Relaxed structures from a DFT study of a Si dangling bond (backed by two Si and one O) near the interface of Al2O3 on Si(001)

They can include metastable forms and reference structures, such as a clean host or a free molecule. Learned potentials proposed many of the starting structures, and made any amorphous part.

A reaction's end (Al54ClH4O93Si104, net moment 1 μB), relaxed in r2SCAN:
256
Lattice="10.8885 0 0 0 10.8885 0 0.0498 0.3116 31.9149" pbc="T T T"
O 1.462 4.27 0.016
O 4.043 7.113 0.099
Si 8.374 2.592 0.548
Si 0.244 5.315 0.515
Si 5.111 5.939 0.529
Si 6.009 10.449 0.49
Si 7.741 8.784 0.631
Si 10.699 0.447 0.682
Si 2.57 3.213 0.681
Si 3.05 8.275 0.704
Si 6.867 1.358 1.838
Si 1.385 6.986 1.792
Si 6.81 6.995 1.831
Si 1.437 1.573 1.942
Si 9.572 4.185 1.862
Si 9.493 9.714 1.883
Si 4.106 4.365 1.977
Si 4.315 9.702 1.991
Si 5.518 2.865 3.143
Si 8.213 5.614 3.149
Si 2.847 0.183 3.221
Si 0.04 8.336 3.165
Si 8.208 0.16 3.343
Si 0.013 2.88 3.309
Si 2.709 5.689 3.299
Si 5.547 8.294 3.362
Si 6.861 4.245 4.53
Si 1.421 9.703 4.537
Si 4.158 1.567 4.588
Si 1.383 4.279 4.628
Si 9.561 6.983 4.552
Si 9.569 1.529 4.67
Si 4.107 6.99 4.659
Si 6.881 9.669 4.699
Si 0.075 0.155 5.949
Si 2.772 2.91 5.949
Si 5.496 5.593 5.929
Si 5.493 0.19 5.979
Si 8.198 2.921 5.967
Si 0.024 5.643 5.963
Si 8.248 8.312 6.001
Si 2.753 8.371 5.968
Si 1.412 1.538 7.311
Si 6.855 1.552 7.342
Si 4.138 4.262 7.302
Si 9.562 4.277 7.329
Si 1.402 7.002 7.327
Si 6.846 6.952 7.32
Si 4.114 9.72 7.332
Si 9.61 9.699 7.326
Si 2.758 0.19 8.686
Si 8.242 0.176 8.677
Si 0.032 2.89 8.673
Si 5.482 2.924 8.677
Si 2.786 5.627 8.657
Si 8.208 5.623 8.697
Si 5.486 8.339 8.67
Si 0.06 8.363 8.698
Si 4.125 1.557 10.015
Si 1.411 4.264 9.999
Si 4.136 6.975 10.048
Si 9.564 7.018 10.031
Si 6.87 9.699 10.023
Si 9.569 1.537 10.083
Si 6.85 4.263 10.052
Si 1.392 9.738 10.065
Si 5.527 0.223 11.334
Si 0.045 5.638 11.326
Si 2.747 2.889 11.365
Si 8.163 2.881 11.432
Si 5.542 5.649 11.421
Si 2.756 8.353 11.372
Si 8.219 8.359 11.427
Si 0.032 0.18 11.477
Si 4.185 9.734 12.626
Si 4.17 4.211 12.668
Si 9.557 4.307 12.672
Si 1.354 7 12.708
Si 6.82 1.498 12.843
Si 1.427 1.556 12.805
Si 6.916 6.995 12.839
Si 9.521 9.716 12.858
Si 2.852 5.654 13.885
Si 10.84 2.955 14.04
Si 5.553 8.5 14.043
Si 2.851 11.006 14.031
Si 5.421 2.877 14.163
Si 8.306 5.586 14.189
Si 10.856 8.278 14.163
Si 8.154 0.177 14.297
Si 1.304 4.498 15.141
Si 4.15 7.085 15.179
Si 1.438 9.676 15.332
Si 6.891 4.173 15.469
Si 4.137 1.4 15.559
Si 9.515 1.689 15.551
Si 9.551 6.958 15.713
Si 6.765 9.684 15.73
H 2.037 3.414 16.064
Si 5.686 5.891 16.419
Si 0.37 0.475 16.48
Si 2.68 8.182 16.617
Si 2.221 1.895 16.705
Si 0.501 5.896 16.771
Si 7.882 8.05 17.047
Si 5.606 0.406 17.107
Si 7.946 2.727 17.066
O 1.546 7.106 17.169
O 6.733 6.835 17.297
Cl 4.19 4.823 17.427
O 6.963 1.381 17.529
O 3.614 8.726 17.804
H 10.828 10.957 17.843
O 0.533 5.029 18.165
O 2.222 2.3 18.301
O 8.43 8.688 18.423
O 8.258 3.353 18.498
O 5.2 0.355 18.752
Al 1.038 3.597 19.262
O 1.506 9.998 19.294
Al 1.611 0.816 19.353
Al 7.008 0.862 19.431
Al 3.737 8.25 19.461
O 8.765 0.574 19.608
O 5.435 7.599 19.619
O 0.313 2.013 19.663
O 2.459 4.599 19.745
Al 1.166 6.015 19.781
O 5.473 4.675 19.912
O 7.935 5.602 19.882
O 2.261 7.44 20.007
Al 8.626 9.594 19.95
Al 6.282 6.157 20.062
O 10.705 7.189 20.105
Al 7.593 3.768 20.176
O 6.571 2.264 20.35
Al 0.861 8.754 20.365
O 6.897 10.14 20.358
O 0.171 4.664 20.525
Al 4.442 11.073 20.451
O 2.89 1.016 20.563
Al 9.808 1.573 20.634
Al 3.934 4.405 20.627
Al 9.146 6.593 20.728
O 4.276 9.375 20.724
O 10.17 9.607 20.801
Al 6.014 8.686 21.007
O 8.096 8.079 21.107
O 9.051 3.097 21.183
O 4.141 3.009 21.673
O 6.122 6.622 21.813
O 5.233 0.702 21.96
O 10.625 0.91 22.038
O 3.441 5.487 22.04
Al 2.796 1.911 22.085
Al 5.855 2.471 22.105
O 6.932 4.035 22.09
Al 10.451 4.39 22.146
O 1.383 9.199 22.119
O 9.095 5.66 22.265
O 1.505 3.129 22.353
Al 10.637 10.016 22.517
Al 4.676 6.461 22.788
O 6.223 9.116 22.771
O 7.375 1.645 22.943
Al 8.217 8.42 22.904
Al 6.678 10.907 22.93
Al 8.33 3.097 22.995
Al 2.188 4.635 22.982
O 0.733 5.596 23.029
Al 7.241 5.554 23.125
O 10.008 8.287 23.184
O 3.99 7.954 23.285
O 8.365 10.195 23.255
O 2.164 0.905 23.363
Al 2.435 8.759 23.417
Al 0.409 1.766 23.541
O 10.075 3.14 23.465
Al 10.915 6.97 23.943
O 5.305 2.713 23.994
O 5.504 5.556 24.018
O 7.672 7.13 23.981
O 10.742 10.821 24.247
O 7.961 4.325 24.337
Al 4.988 9.169 24.297
O 2.997 4.093 24.429
O 5.752 10.812 24.532
O 1.473 7.827 24.579
Al 4.757 4.188 24.723
O 3.21 9.76 24.724
Al 9.131 10.479 24.847
Al 2.163 0.44 25.113
Al 5.088 1.407 25.116
O 1.04 2.041 25.33
O 10.266 6.141 25.355
Al 8.879 5.056 25.607
O 3.458 1.567 25.729
Al 7.405 7.67 25.663
O 5.714 8.273 25.661
O 8.555 9.043 25.713
Al 2.313 3.157 25.871
O 8.568 0.61 26.195
Al 2 8.427 26.206
O 1.438 10.209 26.439
O 4.49 4.335 26.499
O 1.856 4.918 26.535
O 7.731 6.091 26.461
O 5.885 2.015 26.584
O 9.884 4.223 26.825
O 3.471 7.433 26.77
Al 0.292 5.737 26.917
Al 3.39 5.697 27.073
Al 7.367 1.371 27.189
O 0.8 7.514 27.188
Al 5.186 8.104 27.428
Al 8.233 9.748 27.377
Al 4.726 2.86 27.69
O 7.255 8.285 27.694
Al 0.41 10.861 27.741
O 2.725 2.899 27.754
Al 9.682 2.978 28.004
O 9.943 9.719 27.969
O 7.971 2.651 28.185
Al 7.62 6.586 28.184
O 7.059 10.886 28.224
O 10.617 1.516 28.345
O 5.658 6.538 28.27
O 4.685 9.426 28.383
O 9.442 6.885 28.537
Al 10.649 8.127 28.492
O 0.528 5.225 28.687
O 4.427 1.351 28.78
Al 1.911 4.191 28.914
O 3.319 5.278 28.859
O 1.797 10.937 28.93
Al 2.699 1.538 28.957
O 5.602 3.774 28.966
Al 5.456 10.755 29.122
O 7.965 5.223 29.304
Al 5.005 5.398 29.425
Al 7.286 3.637 29.535
Al 9.819 5.409 29.62
O 9.915 3.516 29.691
O 1.647 2.682 29.918
O 0.578 8.571 29.895
Al 10.848 2.069 30.188
Al 1.404 9.941 30.375
O 5.711 10.932 30.837
O 0.389 0.422 31.033
O 5.535 5.563 31.038
O 7.538 3.161 31.156
O 10.295 6.031 31.163
H 8.213 8.723 31.161
H 3.448 2.908 31.521
O 2.641 9.639 31.488
O 9.79 1.993 31.884

A reaction's end (Al54ClH4O93Si104, net moment 1 μB), relaxed in r2SCAN:
256
Lattice="10.8885 0 0 0 10.8885 0 0.0498 0.3116 31.9149" pbc="T T T"
O 1.459 4.246 0.026
O 4.041 7.09 0.1
Si 8.371 2.579 0.545
Si 0.244 5.295 0.522
Si 5.113 5.919 0.529
Si 6.01 10.428 0.49
Si 7.741 8.759 0.629
Si 10.699 0.437 0.676
Si 2.569 3.188 0.685
Si 3.05 8.253 0.707
Si 6.872 1.333 1.837
Si 1.391 6.959 1.8
Si 6.813 6.97 1.832
Si 1.438 1.547 1.947
Si 9.573 4.16 1.868
Si 9.499 9.69 1.873
Si 4.112 4.337 1.974
Si 4.32 9.674 1.994
Si 5.521 2.834 3.144
Si 2.848 0.151 3.223
Si 8.213 5.585 3.153
Si 0.041 8.309 3.164
Si 8.214 0.13 3.34
Si 0.015 2.85 3.314
Si 2.716 5.655 3.303
Si 5.551 8.263 3.366
Si 6.866 4.21 4.534
Si 1.426 9.667 4.54
Si 4.163 1.53 4.589
Si 1.392 4.24 4.634
Si 9.567 6.951 4.552
Si 9.575 1.492 4.674
Si 4.116 6.95 4.666
Si 6.89 9.635 4.699
Si 5.504 5.551 5.941
Si 0.081 0.116 5.954
Si 5.497 0.15 5.979
Si 2.779 2.866 5.955
Si 8.202 2.882 5.97
Si 0.03 5.605 5.962
Si 2.757 8.329 5.971
Si 8.257 8.275 6.003
Si 1.424 1.487 7.321
Si 6.858 1.51 7.342
Si 4.146 4.211 7.312
Si 9.57 4.236 7.33
Si 6.861 6.912 7.325
Si 1.409 6.955 7.33
Si 4.123 9.673 7.335
Si 9.62 9.656 7.332
Si 2.766 0.129 8.7
Si 8.243 0.133 8.675
Si 0.046 2.849 8.672
Si 5.487 2.868 8.691
Si 2.792 5.576 8.663
Si 8.221 5.579 8.705
Si 0.068 8.311 8.703
Si 5.497 8.292 8.674
Si 4.132 1.491 10.033
Si 1.423 4.213 10.012
Si 4.154 6.917 10.05
Si 9.583 6.966 10.047
Si 6.878 9.654 10.027
Si 9.578 1.494 10.068
Si 6.858 4.217 10.054
Si 1.413 9.657 10.083
Si 0.034 0.122 11.449
Si 5.53 0.153 11.363
Si 2.761 2.836 11.38
Si 8.186 2.848 11.422
Si 0.071 5.593 11.354
Si 5.548 5.592 11.438
Si 2.785 8.265 11.402
Si 8.217 8.303 11.427
Si 4.181 4.154 12.7
Si 9.556 4.278 12.685
Si 4.208 9.635 12.672
Si 1.403 1.502 12.782
Si 6.836 1.479 12.821
Si 1.418 6.9 12.769
Si 9.531 9.666 12.831
Si 6.915 6.946 12.852
Si 10.841 2.919 14.035
Si 2.855 5.495 14.028
Si 2.833 10.937 14.008
Si 10.902 8.246 14.119
Si 5.542 8.374 14.137
Si 8.155 0.144 14.242
Si 5.465 2.842 14.185
Si 8.297 5.558 14.211
Si 1.437 4.162 15.345
Si 4.184 6.913 15.335
Si 1.44 9.624 15.343
Si 4.076 1.37 15.512
Si 9.49 1.642 15.5
Si 6.867 4.207 15.545
Si 9.637 6.946 15.651
Si 6.797 9.693 15.7
Si 0.403 0.516 16.39
Si 2.066 2.205 16.517
Si 2.684 8.118 16.624
Si 0.529 5.794 16.739
Si 5.817 5.941 16.718
H 4.148 2.994 16.762
Si 7.966 2.712 17.049
Si 8.085 8.187 17
Si 5.605 0.408 17.099
O 1.586 6.996 17.172
O 6.974 6.991 17.26
O 6.992 1.35 17.512
H 0.094 0.257 17.825
O 3.582 8.743 17.8
Cl 4.696 3.507 17.852
O 2.054 2.324 18.177
O 0.406 5.041 18.187
O 8.606 8.836 18.377
O 8.313 3.338 18.479
O 5.201 0.362 18.739
Al 1.583 0.869 19.29
Al 0.984 3.641 19.25
O 1.501 10.046 19.284
Al 7.018 0.904 19.422
Al 3.747 8.281 19.455
O 8.779 0.636 19.631
O 5.471 7.675 19.588
O 0.326 2.061 19.739
O 2.425 4.659 19.653
Al 1.144 6.069 19.747
O 5.348 4.824 19.893
O 7.928 5.619 19.868
Al 8.667 9.658 19.946
O 2.261 7.482 20.001
Al 6.28 6.213 20.055
O 10.698 7.248 20.09
Al 7.685 3.785 20.158
O 6.578 2.343 20.302
O 6.925 10.18 20.333
Al 4.415 0.229 20.42
Al 0.868 8.804 20.364
O 2.877 1.092 20.5
O 0.171 4.733 20.548
Al 3.851 4.476 20.616
Al 9.82 1.598 20.676
Al 9.152 6.62 20.715
O 4.274 9.419 20.713
O 10.189 9.666 20.824
Al 6.024 8.746 20.982
O 8.112 8.115 21.082
O 9.078 3.138 21.199
O 4.115 3.068 21.645
O 6.12 6.673 21.802
O 5.241 0.757 21.907
Al 2.764 1.964 22.045
O 3.392 5.544 22.037
O 10.605 0.947 22.091
Al 5.845 2.531 22.06
O 6.932 4.083 22.059
O 1.393 9.233 22.124
Al 10.456 4.433 22.164
O 9.085 5.698 22.257
O 1.483 3.19 22.351
Al 10.654 10.048 22.539
O 6.229 9.166 22.744
Al 4.666 6.495 22.762
O 7.37 1.692 22.902
Al 8.216 8.462 22.886
Al 6.68 10.956 22.906
Al 8.321 3.144 22.996
Al 2.17 4.684 23.004
O 0.716 5.637 23.062
Al 7.234 5.6 23.106
O 10.007 8.325 23.192
O 2.158 0.965 23.344
O 3.998 7.987 23.28
O 8.365 10.236 23.262
Al 2.442 8.785 23.419
O 10.064 3.187 23.489
Al 0.404 1.815 23.561
O 5.302 2.752 23.969
O 5.493 5.589 23.992
Al 10.908 7.014 23.964
O 7.664 7.174 23.967
O 7.942 4.368 24.327
Al 4.995 9.209 24.281
O 10.764 10.829 24.276
O 2.994 4.128 24.432
O 5.752 10.855 24.503
O 1.478 7.861 24.588
Al 4.757 4.222 24.711
O 3.219 9.81 24.696
Al 9.14 10.497 24.852
Al 2.16 0.464 25.093
Al 5.085 1.445 25.091
O 1.038 2.071 25.334
O 10.256 6.175 25.369
Al 8.873 5.079 25.603
O 3.457 1.597 25.711
Al 7.404 7.698 25.654
O 5.717 8.316 25.655
O 8.56 9.063 25.718
Al 2.321 3.178 25.87
O 8.57 0.632 26.194
Al 1.999 8.445 26.22
O 1.457 10.228 26.443
O 4.493 4.358 26.49
O 1.854 4.934 26.545
O 7.723 6.117 26.453
O 5.884 2.036 26.567
O 9.875 4.24 26.821
O 3.474 7.453 26.765
Al 0.286 5.753 26.923
Al 3.393 5.718 27.071
Al 7.362 1.387 27.181
O 0.801 7.529 27.197
Al 5.191 8.127 27.424
Al 8.235 9.766 27.38
O 2.736 2.913 27.748
Al 4.73 2.877 27.68
O 7.254 8.304 27.697
Al 0.419 10.873 27.742
Al 9.681 2.988 27.999
O 9.947 9.736 27.97
O 7.969 2.663 28.182
Al 7.618 6.602 28.18
O 7.056 10.904 28.219
O 10.623 1.529 28.339
O 5.656 6.556 28.267
O 4.681 9.441 28.384
O 9.441 6.897 28.54
Al 10.646 8.142 28.497
O 0.523 5.235 28.689
O 4.435 1.366 28.776
Al 1.913 4.205 28.9
O 3.319 5.294 28.855
O 1.806 10.948 28.933
Al 2.706 1.552 28.954
O 5.605 3.788 28.956
Al 5.457 10.767 29.121
O 7.963 5.234 29.3
Al 5.007 5.411 29.419
Al 7.285 3.647 29.534
Al 9.816 5.416 29.623
O 9.912 3.522 29.689
O 1.649 2.696 29.906
O 0.577 8.582 29.898
Al 10.852 2.078 30.183
Al 1.415 9.946 30.375
O 5.71 10.926 30.839
O 0.4 0.429 31.028
O 5.54 5.555 31.034
O 7.537 3.162 31.154
O 10.298 6.022 31.171
H 8.207 8.694 31.158
H 3.44 2.879 31.522
O 2.639 9.622 31.497
O 9.788 1.983 31.879

A reaction's end (Al54ClH4O93Si104, net moment 1 μB), relaxed in r2SCAN:
256
Lattice="10.8885 0 0 0 10.8885 0 0.0498 0.3116 31.9149" pbc="T T T"
O 1.466 4.269 0.017
O 4.047 7.113 0.1
Si 8.379 2.591 0.548
Si 0.248 5.313 0.516
Si 5.115 5.939 0.528
Si 6.013 10.447 0.491
Si 7.746 8.783 0.63
Si 10.703 0.446 0.682
Si 2.574 3.212 0.679
Si 3.054 8.275 0.706
Si 6.871 1.356 1.837
Si 1.39 6.984 1.793
Si 6.815 6.994 1.829
Si 1.442 1.571 1.941
Si 9.576 4.184 1.863
Si 9.497 9.712 1.883
Si 4.11 4.363 1.975
Si 4.32 9.702 1.992
Si 5.523 2.864 3.14
Si 8.217 5.613 3.148
Si 2.852 0.183 3.22
Si 0.044 8.335 3.163
Si 8.212 0.159 3.342
Si 0.019 2.878 3.308
Si 2.714 5.686 3.299
Si 5.554 8.294 3.36
Si 6.864 4.244 4.527
Si 1.426 9.703 4.534
Si 4.162 1.567 4.587
Si 1.388 4.276 4.629
Si 9.566 6.982 4.55
Si 9.574 1.528 4.667
Si 4.113 6.989 4.656
Si 6.887 9.668 4.698
Si 0.08 0.156 5.946
Si 5.5 5.594 5.926
Si 5.496 0.189 5.975
Si 2.779 2.909 5.952
Si 8.203 2.921 5.962
Si 0.029 5.642 5.96
Si 8.255 8.311 6.001
Si 2.758 8.37 5.963
Si 1.42 1.532 7.312
Si 6.856 1.554 7.334
Si 4.138 4.271 7.303
Si 9.566 4.276 7.324
Si 1.406 7.004 7.321
Si 6.852 6.95 7.317
Si 4.119 9.717 7.329
Si 9.616 9.702 7.323
Si 2.76 0.177 8.69
Si 8.243 0.181 8.668
Si 0.043 2.895 8.665
Si 5.486 2.93 8.667
Si 2.786 5.637 8.663
Si 8.215 5.622 8.695
Si 5.491 8.336 8.665
Si 0.067 8.363 8.693
Si 4.123 1.564 9.997
Si 1.409 4.273 10.003
Si 6.855 4.263 10.048
Si 9.576 7.019 10.025
Si 6.877 9.697 10.011
Si 9.581 1.539 10.065
Si 4.141 6.986 10.056
Si 1.402 9.714 10.08
Si 5.529 0.23 11.304
Si 0.048 5.651 11.344
Si 2.749 2.895 11.356
Si 8.188 2.89 11.415
Si 5.543 5.649 11.418
Si 2.766 8.343 11.418
Si 8.229 8.357 11.416
Si 0.031 0.173 11.461
Si 4.176 9.797 12.637
Si 4.169 4.213 12.666
Si 9.537 4.337 12.685
Si 6.844 1.495 12.791
Si 1.387 1.587 12.779
Si 1.377 6.966 12.766
Si 6.911 7.01 12.825
Si 9.532 9.71 12.85
Si 2.832 0.203 14.033
Si 10.827 2.99 14.045
Si 2.823 5.55 13.98
Si 5.548 8.526 14.014
Si 5.478 2.878 14.1
Si 8.278 5.609 14.215
Si 10.885 8.303 14.173
Si 8.143 0.168 14.266
Si 4.158 7.09 15.125
Si 1.462 9.729 15.339
Si 1.45 4.206 15.351
Si 9.48 1.69 15.507
Si 6.853 4.183 15.501
Si 4.198 1.698 15.741
Si 9.601 6.949 15.696
Si 6.767 9.684 15.709
Si 0.393 0.58 16.423
Si 5.686 5.963 16.434
Si 2.057 2.264 16.576
Si 2.702 8.191 16.584
H 4.521 2.814 16.772
Si 0.556 5.837 16.754
Si 7.943 8.078 17.03
Si 5.606 0.413 17.115
Si 7.94 2.718 17.07
O 1.554 7.107 17.074
O 6.785 6.879 17.265
O 6.993 1.347 17.532
Cl 4.114 5.239 17.604
H 0.066 0.268 17.842
O 3.622 8.724 17.788
O 2.138 2.361 18.234
O 0.553 5.082 18.213
O 8.471 8.719 18.409
O 8.258 3.345 18.499
O 5.21 0.347 18.758
Al 1.601 0.846 19.298
Al 1.026 3.613 19.289
O 1.497 10.023 19.271
Al 7.021 0.852 19.437
Al 3.758 8.23 19.439
O 8.779 0.576 19.617
O 5.455 7.584 19.621
O 0.323 2.029 19.709
O 2.454 4.587 19.795
Al 1.163 6.026 19.808
O 5.498 4.646 19.935
O 7.946 5.593 19.891
O 2.267 7.448 19.985
Al 8.646 9.595 19.953
Al 6.294 6.142 20.083
O 10.713 7.206 20.13
Al 7.591 3.759 20.184
O 6.577 2.25 20.358
Al 0.872 8.774 20.356
O 6.914 10.131 20.354
Al 4.434 11.072 20.441
O 2.89 1.042 20.515
O 0.151 4.681 20.543
Al 3.949 4.394 20.644
Al 9.812 1.569 20.655
Al 9.16 6.581 20.739
O 4.283 9.369 20.701
O 10.183 9.618 20.809
Al 6.021 8.688 21
O 8.11 8.072 21.105
O 9.05 3.093 21.197
O 4.139 2.997 21.687
O 6.133 6.609 21.825
O 5.232 0.688 21.953
O 10.615 0.908 22.064
Al 2.778 1.905 22.063
Al 5.856 2.459 22.112
O 6.933 4.025 22.104
O 3.456 5.484 22.052
O 1.397 9.202 22.115
Al 10.452 4.386 22.166
O 9.096 5.657 22.283
O 1.497 3.13 22.358
Al 10.649 10.011 22.526
Al 4.688 6.458 22.8
O 6.225 9.11 22.765
O 7.375 1.634 22.947
Al 8.226 8.413 22.902
Al 6.68 10.898 22.93
Al 8.328 3.089 23.006
Al 2.196 4.63 22.986
O 0.742 5.593 23.038
Al 7.247 5.548 23.135
O 10.017 8.284 23.187
O 3.996 7.951 23.287
O 8.366 10.186 23.265
O 2.165 0.903 23.354
Al 2.441 8.755 23.418
O 10.073 3.138 23.482
Al 0.41 1.767 23.551
Al 10.92 6.966 23.948
O 5.313 2.706 24
O 5.511 5.554 24.033
O 7.677 7.129 23.985
O 7.961 4.318 24.349
Al 4.992 9.165 24.298
O 10.755 10.805 24.261
O 3.003 4.088 24.434
O 5.754 10.805 24.532
O 1.479 7.824 24.581
Al 4.764 4.181 24.728
O 3.213 9.758 24.722
Al 9.139 10.469 24.853
Al 2.164 0.433 25.107
Al 5.09 1.399 25.118
O 1.044 2.035 25.331
O 10.271 6.138 25.36
Al 8.884 5.052 25.613
O 3.459 1.559 25.727
Al 7.411 7.667 25.666
O 5.72 8.272 25.664
O 8.565 9.035 25.723
Al 2.32 3.149 25.873
O 8.574 0.603 26.199
Al 2.006 8.424 26.208
O 1.446 10.204 26.443
O 4.496 4.327 26.503
O 1.861 4.911 26.542
O 7.737 6.09 26.465
O 5.886 2.004 26.588
O 9.89 4.22 26.829
O 3.477 7.428 26.771
Al 0.298 5.733 26.92
Al 3.397 5.693 27.074
Al 7.372 1.365 27.19
O 0.805 7.51 27.191
Al 5.192 8.101 27.431
Al 8.239 9.743 27.384
Al 4.732 2.855 27.693
O 7.257 8.283 27.702
Al 0.416 10.857 27.742
O 2.73 2.891 27.754
Al 9.686 2.973 28.005
O 9.95 9.716 27.976
O 7.975 2.647 28.185
Al 7.624 6.584 28.188
O 7.064 10.883 28.229
O 10.623 1.513 28.345
O 5.661 6.533 28.271
O 4.688 9.422 28.386
O 9.446 6.883 28.541
Al 10.656 8.123 28.497
O 0.532 5.223 28.691
O 4.431 1.348 28.784
Al 1.915 4.187 28.909
O 3.324 5.272 28.86
O 1.801 10.933 28.934
Al 2.704 1.534 28.96
O 5.608 3.769 28.969
Al 5.46 10.751 29.123
O 7.969 5.219 29.306
Al 5.01 5.393 29.426
Al 7.291 3.633 29.535
Al 9.823 5.406 29.621
O 9.918 3.512 29.692
O 1.652 2.68 29.919
O 0.585 8.564 29.9
Al 10.853 2.067 30.188
Al 1.408 9.938 30.377
O 5.715 10.929 30.838
O 0.391 0.419 31.033
O 5.539 5.562 31.039
O 7.542 3.158 31.157
O 10.296 6.028 31.165
H 8.217 8.723 31.159
H 3.452 2.908 31.519
O 2.644 9.641 31.493
O 9.795 1.992 31.886
